Relaxed structures from a DFT study of the step N-H* + SiH3(NiPr2) → N-SiH3* + HNiPr2 on β-Si3N4(0001) with 6.0 NH2 and 6.0 NH per nm²

They can include metastable forms, forms that only their symmetry keeps from distorting, and reference structures, such as a clean host or a free molecule. Many lattices were held, and may come from another functional. Learned potentials proposed many of the starting structures, and made any amorphous part.

A slab (47 H, 69 N and 46 Si atoms), relaxed in r2SCAN+rVV10 with the first 60 atoms held:
162
Lattice="13.1581 0 0 -6.5791 11.3953 0 0 0 21" pbc="T T F"
H 10.907 0.976 4.75
H 6.859 1.361 4.75
H 1.971 1.461 4.75
H 4.328 4.775 4.75
H 0.28 5.159 4.75
H 8.55 5.26 4.75
H -2.251 8.573 4.75
H 6.859 8.958 4.75
H 1.971 9.058 4.75
H 4.546 1.866 5.11
H -0.657 2.727 5.11
H 9.268 3.005 5.109
H -2.033 5.664 5.11
H 5.922 6.525 5.11
H 2.69 6.803 5.109
H 4.546 9.463 5.11
H -0.657 10.323 5.11
H -3.89 10.602 5.109
N 8.772 0 5.947
Si 10.487 0.212 5.947
Si 7.731 1.378 5.947
Si 1.52 2.207 5.947
N -0.203 2.392 5.947
N 4.609 2.426 5.947
N 8.752 2.779 5.947
N 2.193 3.798 5.947
Si 3.908 4.011 5.947
Si 1.152 5.177 5.947
Si 8.099 6.006 5.947
N -1.97 6.225 5.947
N 6.376 6.19 5.947
N 2.173 6.577 5.947
N -4.386 7.597 5.947
Si -2.672 7.809 5.947
Si 7.731 8.975 5.947
Si 1.52 9.804 5.947
N -0.203 9.989 5.947
N 4.609 10.023 5.947
N -4.406 10.375 5.947
N 4.386 0 7.399
N 10.985 1.02 7.399
N 1.97 1.372 7.399
N 6.782 1.406 7.399
Si 5.059 1.591 7.399
Si -1.152 2.42 7.399
Si 9.251 3.586 7.399
N -2.193 3.798 7.399
N 4.406 4.818 7.399
N 0.203 5.205 7.399
N 8.549 5.171 7.399
Si -1.52 5.39 7.399
Si 5.427 6.218 7.399
Si 2.672 7.384 7.399
N 4.386 7.597 7.399
N -2.173 8.617 7.399
N 1.97 8.969 7.399
N 6.782 9.003 7.399
Si 5.059 9.188 7.399
Si -1.152 10.017 7.399
Si -3.908 11.183 7.399
N -0.219 2.392 8.844
N 4.619 2.413 8.845
N 8.76 2.792 8.844
N -1.962 6.212 8.844
N 6.36 6.19 8.844
N 2.182 6.591 8.845
N -0.22 9.988 8.844
N 4.617 10.01 8.845
N -4.4 10.39 8.844
Si 10.492 0.201 8.852
Si 7.738 1.39 8.853
Si 1.505 2.208 8.852
N 2.193 3.799 8.881
Si 3.914 3.998 8.852
Si 1.159 5.189 8.852
Si 8.085 6.006 8.852
N -4.386 7.597 8.88
Si -2.665 7.797 8.852
Si 7.739 8.987 8.851
Si 1.504 9.803 8.852
N 2.193 11.394 8.884
N 10.988 1.003 10.306
N 1.952 1.377 10.305
N 6.797 1.418 10.307
Si 5.078 1.586 10.307
Si -1.164 2.409 10.306
Si 9.245 3.601 10.307
N 4.411 4.802 10.305
N 0.216 5.222 10.306
N 8.531 5.175 10.306
Si -1.505 5.386 10.306
Si 5.418 6.206 10.306
Si 2.669 7.4 10.305
N -2.169 8.6 10.305
N 1.948 8.97 10.309
N 6.795 9.016 10.306
Si 5.077 9.185 10.304
Si -1.167 10.007 10.303
Si -3.913 11.2 10.305
N 4.384 0.001 10.396
N -2.194 3.799 10.398
N 4.388 7.598 10.401
N -0.155 2.424 11.684
N 4.566 2.453 11.688
N 8.752 2.724 11.687
N 6.423 6.218 11.687
N -2.018 6.252 11.686
N 2.188 6.514 11.69
N -0.16 10.025 11.68
N 4.564 10.056 11.683
N -4.407 10.324 11.687
Si 10.478 0.234 11.773
Si 7.72 1.364 11.776
Si 1.538 2.208 11.769
Si 3.9 4.022 11.767
Si 1.144 5.157 11.768
Si 8.118 6.007 11.769
Si -2.681 7.826 11.769
Si 7.724 8.961 11.769
Si 1.529 9.812 11.767
N 2.195 3.798 11.931
N -4.387 7.598 11.933
N 2.194 11.393 11.947
H 2.974 6.415 12.337
H 4.157 1.819 12.375
H 9.507 2.682 12.372
H -0.497 3.099 12.369
H -2.434 5.619 12.37
H 6.083 6.896 12.369
H 4.213 9.416 12.391
H -3.65 10.282 12.371
H -0.506 10.693 12.37
H 1.822 7.936 13.084
N 10.919 1.146 13.169
N 6.722 1.292 13.178
N 2.098 1.378 13.176
N 4.335 4.934 13.17
N 0.144 5.096 13.173
N 8.679 5.176 13.175
N -2.239 8.727 13.175
N 1.985 8.938 13.183
N 6.722 8.893 13.178
H 1.786 0.427 13.314
H 11.899 1.356 13.297
H 6.063 2.038 13.341
H 8.369 4.224 13.314
H 5.316 5.138 13.306
H -0.525 5.843 13.301
H -1.258 8.926 13.317
H 6.087 9.663 13.342
H 10.495 0.827 14.029
H 7.189 1 14.027
H 2.038 1.915 14.031
H 3.9 4.619 14.026
H 0.64 4.895 14.032
H 8.632 5.711 14.031
H -2.679 8.413 14.03
H 7.217 8.645 14.025
Si 2.354 9.518 14.744
H 3.758 10.01 14.871
H 1.489 10.653 15.172
H 2.183 8.413 15.722

A slab (47 H, 69 N and 46 Si atoms), relaxed in rev-vdW-DF2 with the first 60 atoms held:
162
Lattice="13.1581 0 0 -6.5791 11.3953 0 0 0 21" pbc="T T F"
H 10.907 0.976 4.75
H 6.859 1.361 4.75
H 1.971 1.461 4.75
H 4.328 4.775 4.75
H 0.28 5.159 4.75
H 8.55 5.26 4.75
H -2.251 8.573 4.75
H 6.859 8.958 4.75
H 1.971 9.058 4.75
H 4.546 1.866 5.11
H -0.657 2.727 5.11
H 9.268 3.005 5.109
H -2.033 5.664 5.11
H 5.922 6.525 5.11
H 2.69 6.803 5.109
H 4.546 9.463 5.11
H -0.657 10.323 5.11
H -3.89 10.602 5.109
N 8.772 0 5.947
Si 10.487 0.212 5.947
Si 7.731 1.378 5.947
Si 1.52 2.207 5.947
N -0.203 2.392 5.947
N 4.609 2.426 5.947
N 8.752 2.779 5.947
N 2.193 3.798 5.947
Si 3.908 4.011 5.947
Si 1.152 5.177 5.947
Si 8.099 6.006 5.947
N -1.97 6.225 5.947
N 6.376 6.19 5.947
N 2.173 6.577 5.947
N -4.386 7.597 5.947
Si -2.672 7.809 5.947
Si 7.731 8.975 5.947
Si 1.52 9.804 5.947
N -0.203 9.989 5.947
N 4.609 10.023 5.947
N -4.406 10.375 5.947
N 4.386 0 7.399
N 10.985 1.02 7.399
N 1.97 1.372 7.399
N 6.782 1.406 7.399
Si 5.059 1.591 7.399
Si -1.152 2.42 7.399
Si 9.251 3.586 7.399
N -2.193 3.798 7.399
N 4.406 4.818 7.399
N 0.203 5.205 7.399
N 8.549 5.171 7.399
Si -1.52 5.39 7.399
Si 5.427 6.218 7.399
Si 2.672 7.384 7.399
N 4.386 7.597 7.399
N -2.173 8.617 7.399
N 1.97 8.969 7.399
N 6.782 9.003 7.399
Si 5.059 9.188 7.399
Si -1.152 10.017 7.399
Si -3.908 11.183 7.399
Si 10.495 0.207 8.868
Si 7.731 1.389 8.869
Si 1.51 2.203 8.867
N -0.219 2.394 8.856
N 4.617 2.413 8.857
N 8.762 2.79 8.856
N 2.193 3.799 8.9
Si 3.917 4.005 8.867
Si 1.152 5.188 8.867
Si 8.09 6.001 8.868
N -1.964 6.211 8.856
N 6.361 6.193 8.856
N 2.184 6.588 8.856
N -4.386 7.597 8.899
Si -2.662 7.804 8.867
Si 7.731 8.986 8.867
Si 1.509 9.798 8.867
N -0.219 9.991 8.855
N 4.614 10.01 8.856
N -4.398 10.388 8.856
N 2.193 11.394 8.903
N 10.996 1.001 10.335
N 1.947 1.372 10.333
N 6.795 1.425 10.336
Si 5.07 1.593 10.332
Si -1.154 2.412 10.331
Si 9.243 3.591 10.332
N 4.417 4.801 10.333
N 0.214 5.228 10.334
N 8.527 5.17 10.334
Si -1.513 5.393 10.332
Si 5.427 6.209 10.331
Si 2.668 7.39 10.329
N -2.163 8.599 10.334
N 1.943 8.965 10.336
N 6.793 9.023 10.334
Si 5.069 9.191 10.329
Si -1.157 10.01 10.329
Si -3.915 11.19 10.331
N 4.384 0.002 10.417
N -2.194 3.799 10.42
N 4.388 7.598 10.422
N -0.159 2.432 11.731
N 4.563 2.446 11.734
N 8.76 2.725 11.735
N -2.021 6.246 11.734
N 6.419 6.225 11.734
N 2.197 6.515 11.737
N -0.165 10.033 11.728
N 4.556 10.046 11.731
N -4.399 10.325 11.734
Si 10.482 0.239 11.816
Si 7.712 1.367 11.82
Si 1.541 2.201 11.811
Si 3.905 4.028 11.809
Si 1.137 5.159 11.81
Si 8.121 6 11.812
Si -2.676 7.832 11.812
Si 7.716 8.963 11.812
Si 1.533 9.805 11.808
N 8.772 -0.001 11.996
N 2.196 3.798 11.977
N -4.386 7.598 11.98
H 4.118 1.805 12.41
H 9.538 2.656 12.41
H -0.488 3.143 12.403
H -2.472 5.605 12.406
H 3.004 6.39 12.373
H 6.089 6.937 12.404
H 4.146 9.395 12.413
H -3.618 10.254 12.406
H -0.497 10.742 12.401
H 1.87 7.908 13.106
N 10.923 1.169 13.216
N 6.698 1.278 13.225
N 2.121 1.368 13.223
N 4.333 4.959 13.217
N 0.123 5.082 13.221
N 8.703 5.165 13.223
N -2.24 8.754 13.221
N 2.015 8.921 13.222
N 6.7 8.879 13.225
H 1.823 0.4 13.35
H 11.91 1.406 13.317
H 5.321 5.185 13.343
H -0.566 5.825 13.338
H -1.252 8.98 13.346
H 6.017 2.02 13.379
H 8.407 4.197 13.352
H 6.036 9.641 13.37
H 10.53 0.816 14.09
H 7.168 0.992 14.085
H 2.043 1.904 14.089
H 3.905 4.632 14.084
H 0.628 4.897 14.089
H 8.635 5.702 14.089
H -2.664 8.424 14.089
H 7.205 8.658 14.085
Si 2.252 9.507 14.822
H 3.592 10.161 15.009
H 1.233 10.526 15.244
H 2.175 8.35 15.767

A slab (47 H, 69 N and 46 Si atoms), relaxed in PBEsol with the first 60 atoms held:
162
Lattice="13.1581 0 0 -6.5791 11.3953 0 0 0 21" pbc="T T F"
H 10.907 0.976 4.75
H 6.859 1.361 4.75
H 1.971 1.461 4.75
H 4.328 4.775 4.75
H 0.28 5.159 4.75
H 8.55 5.26 4.75
H -2.251 8.573 4.75
H 6.859 8.958 4.75
H 1.971 9.058 4.75
H 4.546 1.866 5.11
H -0.657 2.727 5.11
H 9.268 3.005 5.109
H -2.033 5.664 5.11
H 5.922 6.525 5.11
H 2.69 6.803 5.109
H 4.546 9.463 5.11
H -0.657 10.323 5.11
H -3.89 10.602 5.109
N 8.772 0 5.947
Si 10.487 0.212 5.947
Si 7.731 1.378 5.947
Si 1.52 2.207 5.947
N -0.203 2.392 5.947
N 4.609 2.426 5.947
N 8.752 2.779 5.947
N 2.193 3.798 5.947
Si 3.908 4.011 5.947
Si 1.152 5.177 5.947
Si 8.099 6.006 5.947
N -1.97 6.225 5.947
N 6.376 6.19 5.947
N 2.173 6.577 5.947
N -4.386 7.597 5.947
Si -2.672 7.809 5.947
Si 7.731 8.975 5.947
Si 1.52 9.804 5.947
N -0.203 9.989 5.947
N 4.609 10.023 5.947
N -4.406 10.375 5.947
N 4.386 0 7.399
N 10.985 1.02 7.399
N 1.97 1.372 7.399
N 6.782 1.406 7.399
Si 5.059 1.591 7.399
Si -1.152 2.42 7.399
Si 9.251 3.586 7.399
N -2.193 3.798 7.399
N 4.406 4.818 7.399
N 0.203 5.205 7.399
N 8.549 5.171 7.399
Si -1.52 5.39 7.399
Si 5.427 6.218 7.399
Si 2.672 7.384 7.399
N 4.386 7.597 7.399
N -2.173 8.617 7.399
N 1.97 8.969 7.399
N 6.782 9.003 7.399
Si 5.059 9.188 7.399
Si -1.152 10.017 7.399
Si -3.908 11.183 7.399
N -0.216 9.993 8.85
N 8.772 -0.001 8.903
Si 10.494 0.209 8.862
Si 7.731 1.389 8.863
Si 1.511 2.203 8.862
N -0.216 2.397 8.851
N 4.613 2.414 8.852
N 8.763 2.787 8.851
N 2.193 3.799 8.899
Si 3.916 4.005 8.861
Si 1.151 5.187 8.862
Si 8.091 6.001 8.862
N -1.968 6.212 8.851
N 6.364 6.195 8.85
N 2.185 6.585 8.852
N -4.386 7.597 8.899
Si -2.664 7.804 8.861
Si 7.732 8.985 8.861
Si 1.51 9.799 8.861
N 4.611 10.011 8.85
N -4.397 10.385 8.851
N 11.005 1.003 10.322
N 1.945 1.365 10.321
N 6.789 1.432 10.323
Si 5.064 1.594 10.325
Si -1.15 2.418 10.324
Si 9.246 3.585 10.325
N 4.425 4.804 10.32
N 0.208 5.236 10.323
N 8.524 5.161 10.321
Si -1.519 5.394 10.324
Si 5.431 6.215 10.323
Si 2.67 7.384 10.322
N -2.155 8.601 10.32
N 1.942 8.958 10.321
N 6.787 9.03 10.321
Si 5.063 9.191 10.319
Si -1.154 10.015 10.32
Si -3.912 11.185 10.323
N 4.385 0.002 10.41
N -2.193 3.799 10.412
N 4.387 7.598 10.413
N -0.155 2.449 11.724
N 4.545 2.442 11.726
N 8.773 2.711 11.726
N -2.04 6.24 11.726
N 6.422 6.243 11.725
N 2.203 6.515 11.736
N -0.161 10.046 11.72
N 4.538 10.04 11.72
N -4.385 10.312 11.726
Si 10.477 0.24 11.793
Si 7.713 1.361 11.797
Si 1.545 2.208 11.789
Si 3.901 4.031 11.788
Si 1.137 5.16 11.791
Si 8.123 6.003 11.79
Si -2.681 7.833 11.79
Si 7.717 8.958 11.789
Si 1.536 9.806 11.783
N 2.195 3.802 11.963
N -4.387 7.598 11.965
N 2.192 11.393 11.979
H 3.033 6.332 12.34
H 4.022 1.808 12.363
H 9.583 2.574 12.365
H -0.441 3.222 12.358
H -2.568 5.607 12.358
H 6.138 7.018 12.356
H 4.043 9.394 12.357
H -3.572 10.171 12.358
H -0.447 10.821 12.352
H 1.942 7.897 13.037
H 1.914 0.35 13.195
N 10.924 1.196 13.163
N 2.149 1.347 13.164
N 6.669 1.258 13.168
H 11.905 1.493 13.183
H 5.931 1.962 13.246
H 8.491 4.145 13.201
N 4.34 4.995 13.158
N 0.088 5.071 13.164
N 8.728 5.142 13.164
H 5.322 5.287 13.193
H -0.659 5.773 13.188
N -2.238 8.789 13.163
N 2.052 8.919 13.177
N 6.668 8.866 13.166
H -1.257 9.084 13.2
H 5.943 9.588 13.219
H 10.604 0.826 14.06
H 7.11 1.023 14.058
H 2.019 1.812 14.063
H 3.993 4.664 14.059
H 0.555 4.962 14.065
H 8.611 5.61 14.063
H -2.581 8.452 14.063
H 7.141 8.725 14.06
Si 2.215 9.541 14.768
H 3.496 10.31 14.961
H 1.107 10.477 15.172
H 2.227 8.398 15.739
